Relaxed structures: I41/amd WB(001) on Fm-3m HfN(100)

5 cells of WB(001) on 5 of HfN(100), with [210] along [01-3]; the film is strained by +2.2% and +2.2% in the plane and −1.5% along its normal. The learned potential PET-MAD placed the film on the substrate, for up to three pairs of terminations. DFT then relaxed up to 6 Å on each side of the interface, with the rest of the substrate held and the rest of the film rigid, and the same atoms of each slab alone.

The interface (30 B, 30 Hf, 30 N and 30 W atoms), relaxed in r2SCAN+rVV10:
120
Lattice="3.192 6.3839 0 -6.3839 3.192 0 0 0 38.4" pbc="T T F"
N -6.377 3.192 6.688
N -3.185 3.192 6.688
N 0.007 3.192 6.688
N -3.185 6.384 6.688
N 0.007 6.384 6.688
Hf -1.591 1.596 6.89
Hf -4.783 4.788 6.89
Hf -1.591 4.788 6.89
Hf 1.601 4.788 6.89
Hf -1.591 7.98 6.89
N -1.592 1.595 9.028
Hf -6.382 3.191 9.049
Hf -3.19 3.191 9.049
Hf 0.002 3.191 9.049
N -4.784 4.787 9.028
N -1.592 4.787 9.028
N 1.6 4.787 9.028
Hf -3.19 6.383 9.049
Hf 0.002 6.383 9.049
N -1.592 7.979 9.028
N 0 0 11.301
Hf -1.596 1.596 11.301
N -3.192 3.192 11.301
N 0 3.192 11.301
Hf -4.788 4.788 11.301
Hf -1.596 4.788 11.301
Hf 1.596 4.788 11.301
N -3.192 6.384 11.301
N 0 6.384 11.301
Hf -1.596 7.98 11.301
N -1.594 1.594 13.551
Hf -3.195 3.189 13.588
Hf 0.001 3.19 13.588
N -4.788 4.787 13.589
N -1.599 4.788 13.552
N 1.593 4.783 13.552
Hf -3.192 6.381 13.587
Hf -0.001 6.382 13.575
Hf 3.191 6.383 13.588
N -1.596 7.979 13.551
N -0.002 0.002 15.901
Hf -1.607 1.596 15.877
N -3.198 3.188 15.901
N 0.004 3.19 15.896
Hf -4.788 4.782 15.87
Hf -1.587 4.781 15.884
Hf 1.6 4.798 15.882
N -3.192 6.375 15.896
N -0.001 6.381 15.871
Hf -1.6 7.967 15.88
N -1.586 1.595 17.954
N -1.604 4.786 17.957
N 1.591 4.771 17.958
N -1.603 7.984 17.954
N -4.784 4.774 18.233
Hf -0.028 0.025 18.402
Hf -3.213 3.152 18.404
Hf 0.034 3.203 18.394
Hf -3.172 6.356 18.409
Hf -0.01 6.383 18.492
B -0.65 1.835 20.57
B -2.57 4.4 20.596
B -4.49 6.947 20.594
B -1.93 8.867 20.579
B -0.018 6.306 20.771
W -4.798 4.718 20.898
W -2.916 2.15 21.072
W -0.32 4.08 21.072
W 2.214 6.015 21.063
W -2.242 6.614 21.076
W -0.618 1.833 22.878
W -2.608 4.394 22.886
W -4.5 6.91 22.889
W -1.92 8.905 22.885
W -0.015 6.307 22.954
B -2.878 2.158 23.509
B -0.349 4.073 23.509
B -4.804 4.714 23.511
B 2.218 5.977 23.499
B -2.251 6.64 23.501
B -1.613 3.115 24.582
B -6.081 3.752 24.595
B 0.944 5.017 24.61
B -3.531 5.672 24.596
B -0.98 7.598 24.606
W 0.618 2.79 25.279
W -3.848 3.439 25.28
W -1.31 5.349 25.282
W 1.275 7.267 25.281
W -3.209 7.905 25.268
W -1.614 3.115 27.02
W -6.083 3.753 27.02
W 0.94 5.03 27.02
W -3.529 5.668 27.02
W -0.975 7.583 27.02
B 0.618 2.796 27.694
B -3.851 3.434 27.694
B -1.297 5.35 27.694
B 1.256 7.265 27.694
B -3.213 7.903 27.694
B -2.893 2.157 28.785
B -0.34 4.072 28.785
B -4.809 4.71 28.785
B 2.214 5.987 28.785
B -2.255 6.625 28.785
W -0.656 1.836 29.396
W -2.571 4.39 29.396
W -0.017 6.305 29.396
W -4.486 6.943 29.396
W -1.933 8.859 29.396
W -2.894 2.156 31.194
W -0.34 4.071 31.194
W -4.809 4.709 31.194
W 2.213 5.986 31.194
W -2.255 6.624 31.194
B -0.66 1.836 31.665
B -2.575 4.39 31.665
B -0.021 6.305 31.665
B -4.49 6.944 31.665
B -1.937 8.859 31.665

The strained slab of I41/amd WB(001) alone (30 B and 30 W atoms), relaxed in r2SCAN+rVV10:
60
Lattice="3.192 6.3839 0 -6.3839 3.192 0 0 0 25.6" pbc="T T F"
B -0.678 1.765 7.309
B -2.593 4.318 7.309
B -0.039 6.234 7.309
B -4.508 6.872 7.309
B -1.954 8.787 7.309
W -2.912 2.084 7.743
W -0.358 3.999 7.743
W -4.827 4.638 7.743
W 2.195 5.914 7.743
W -2.274 6.553 7.743
W -0.678 1.764 9.557
W -2.593 4.318 9.557
W -0.039 6.233 9.557
W -4.508 6.872 9.557
W -1.954 8.787 9.557
B -2.912 2.084 10.171
B -0.359 3.999 10.171
B -4.827 4.638 10.171
B 2.195 5.914 10.171
B -2.274 6.553 10.171
B -1.635 3.042 11.266
B -6.104 3.68 11.266
B 0.918 4.957 11.266
B -3.55 5.595 11.266
B -0.997 7.51 11.266
W 0.599 2.722 11.929
W -3.87 3.361 11.929
W -1.316 5.276 11.929
W 1.238 7.191 11.929
W -3.231 7.83 11.928
W -1.635 3.042 13.674
W -6.104 3.68 13.674
W 0.919 4.957 13.674
W -3.55 5.595 13.674
W -0.996 7.51 13.674
B 0.597 2.723 14.347
B -3.872 3.361 14.347
B -1.319 5.277 14.347
B 1.235 7.192 14.347
B -3.234 7.83 14.347
B -2.914 2.083 15.438
B -0.361 3.999 15.438
B -4.83 4.637 15.438
B 2.193 5.914 15.438
B -2.276 6.552 15.438
W -0.677 1.763 16.049
W -2.592 4.317 16.049
W -0.038 6.232 16.049
W -4.507 6.87 16.049
W -1.954 8.786 16.049
W -2.915 2.083 17.847
W -0.361 3.998 17.847
W -4.83 4.636 17.847
W 2.192 5.913 17.847
W -2.276 6.551 17.847
B -0.681 1.763 18.318
B -2.596 4.317 18.318
B -0.042 6.232 18.318
B -4.511 6.87 18.318
B -1.958 8.786 18.318
